Relaxed crystal structures

Ca2CdAs2 (Cmc21), relaxed in r2SCAN:
{"group": "Cmc2_1", "cell": {"a": 4.307, "b": 16.418, "c": 7.208}, "sites": [["Ca", "4a", 0, 0.0339, 0], ["Ca", "4a", 0, 0.2004, 0.3467], ["Cd", "4a", 0, 0.402, 0.1632], ["As", "4a", 0, 0.1806, 0.7679], ["As", "4a", 0, 0.4358, 0.7891]]}
